Relaxed point defects in SmBi2O4Br (P4/mmm)

Each is one defect in a periodic cell, named by the atoms that it adds and removes. Nearby atoms may have rearranged, and its site needn't be the most stable one. Unless it was free, the lattice is the bulk crystal's, which may come from another functional.

S in place of one Br atom (Bi16Br7O32SSm8, charge +1, atomic moments summing to 1.4 μB), loosely relaxed in r2SCAN:
64
Lattice="-7.8388 -7.8388 0 7.8388 -7.8388 0 0 -7.8388 9.3041" pbc="T T T"
Sm 0.007 -7.835 0.019
O 0.003 -13.721 1.426
O -1.958 -11.761 1.43
O 1.961 -11.765 1.433
O -3.919 -9.793 1.432
O 0.007 -9.8 1.431
O 3.925 -9.798 1.432
O -5.881 -7.837 1.416
O -1.958 -7.837 1.43
O 1.966 -7.837 1.435
O 5.881 -7.837 1.423
O -3.919 -5.88 1.432
O 0.007 -5.872 1.432
O 3.925 -5.875 1.432
O -1.959 -3.913 1.43
O 1.961 -3.908 1.434
O 0.003 -1.952 1.427
Bi -1.955 -13.723 2.507
Bi 1.959 -13.727 2.503
Bi -5.878 -9.787 2.503
Bi -1.953 -9.797 2.524
Bi 1.967 -9.797 2.526
Bi 5.883 -9.791 2.507
Bi -1.952 -5.878 2.524
Bi 1.967 -5.877 2.527
Br 0.002 -19.52 4.648
S 0.042 -15.649 4.638
Br -3.919 -11.757 4.645
Br 0.001 -11.823 4.647
Br 3.917 -11.759 4.642
Br -3.923 -7.839 4.639
Br 0.006 -7.838 4.647
Br -3.896 -15.676 4.654
Bi -1.961 -17.628 6.789
Bi 1.958 -17.626 6.786
Bi -5.884 -13.714 6.77
Bi -1.96 -13.721 6.79
Bi 1.958 -13.722 6.786
Bi 5.874 -13.714 6.766
Bi -1.965 -9.797 6.766
Bi 1.955 -9.796 6.77
O -0.004 -21.549 7.861
O -1.958 -19.584 7.862
O 1.961 -19.588 7.864
O -3.916 -17.631 7.862
O 0 -17.628 7.865
O 3.918 -17.635 7.862
O -5.877 -15.674 7.862
O -1.953 -15.674 7.875
O 1.962 -15.674 7.871
O 5.876 -15.674 7.858
O -3.916 -13.717 7.862
O 0.001 -13.719 7.865
O 3.918 -13.713 7.863
O -1.958 -11.763 7.862
O 1.962 -11.759 7.864
O -0.004 -9.8 7.86
Sm 0.002 -19.594 9.298
Sm -3.917 -15.675 9.298
Sm 3.921 -15.674 9.299
Sm -3.919 -11.754 9.299
Sm 0.002 -11.755 9.299
Sm 3.92 -11.756 9.3
Sm -0.004 -7.837 9.272

S in place of one Br atom (Bi16Br7O32SSm8, atomic moments summing to 0.6 μB), loosely relaxed in r2SCAN:
64
Lattice="-7.8388 -7.8388 0 7.8388 -7.8388 0 0 -7.8388 9.3041" pbc="T T T"
Sm 0.009 -7.828 0.006
O 0.01 -13.714 1.416
O -1.948 -11.75 1.421
O 1.966 -11.759 1.423
O -3.904 -9.785 1.42
O 0.014 -9.791 1.42
O 3.927 -9.79 1.418
O -5.875 -7.827 1.407
O -1.95 -7.827 1.42
O 1.97 -7.832 1.421
O 5.884 -7.834 1.406
O -3.911 -5.873 1.423
O 0.01 -5.868 1.421
O 3.931 -5.87 1.414
O -1.95 -3.907 1.422
O 1.967 -3.905 1.418
O 0.007 -1.948 1.416
Bi -1.942 -13.732 2.508
Bi 1.974 -13.719 2.502
Bi -5.874 -9.768 2.508
Bi -1.953 -9.793 2.513
Bi 1.975 -9.793 2.515
Bi 5.898 -9.768 2.508
Bi -1.952 -5.863 2.513
Bi 1.977 -5.863 2.504
Br 0.019 -19.53 4.639
S -0.025 -15.716 4.634
Br -3.908 -11.755 4.639
Br -0.003 -11.818 4.644
Br 3.934 -11.754 4.642
Br -3.915 -7.838 4.649
Br 0.006 -7.83 4.642
Br 3.899 -7.821 4.632
Bi -1.95 -17.605 6.768
Bi 1.958 -17.606 6.769
Bi -5.867 -13.702 6.764
Bi -1.948 -13.729 6.767
Bi 1.964 -13.719 6.773
Bi 5.883 -13.7 6.764
Bi -1.957 -9.794 6.764
Bi 1.97 -9.791 6.762
O 0.007 -21.545 7.854
O -1.949 -19.58 7.852
O 1.967 -19.582 7.854
O -3.913 -17.622 7.852
O 0.002 -17.624 7.859
O 3.929 -17.626 7.857
O -5.87 -15.667 7.853
O -1.95 -15.67 7.87
O 1.966 -15.665 7.865
O 5.886 -15.665 7.854
O -3.915 -13.711 7.856
O 0.007 -13.711 7.858
O 3.924 -13.706 7.852
O -1.949 -11.752 7.855
O 1.968 -11.754 7.85
O 0.009 -9.791 7.854
Sm -3.91 -19.582 9.291
Sm 0.009 -19.587 9.289
Sm -3.912 -15.668 9.291
Sm 3.925 -15.668 9.287
Sm -3.91 -11.752 9.287
Sm 0.009 -11.75 9.289
Sm 0.009 -7.83 9.268
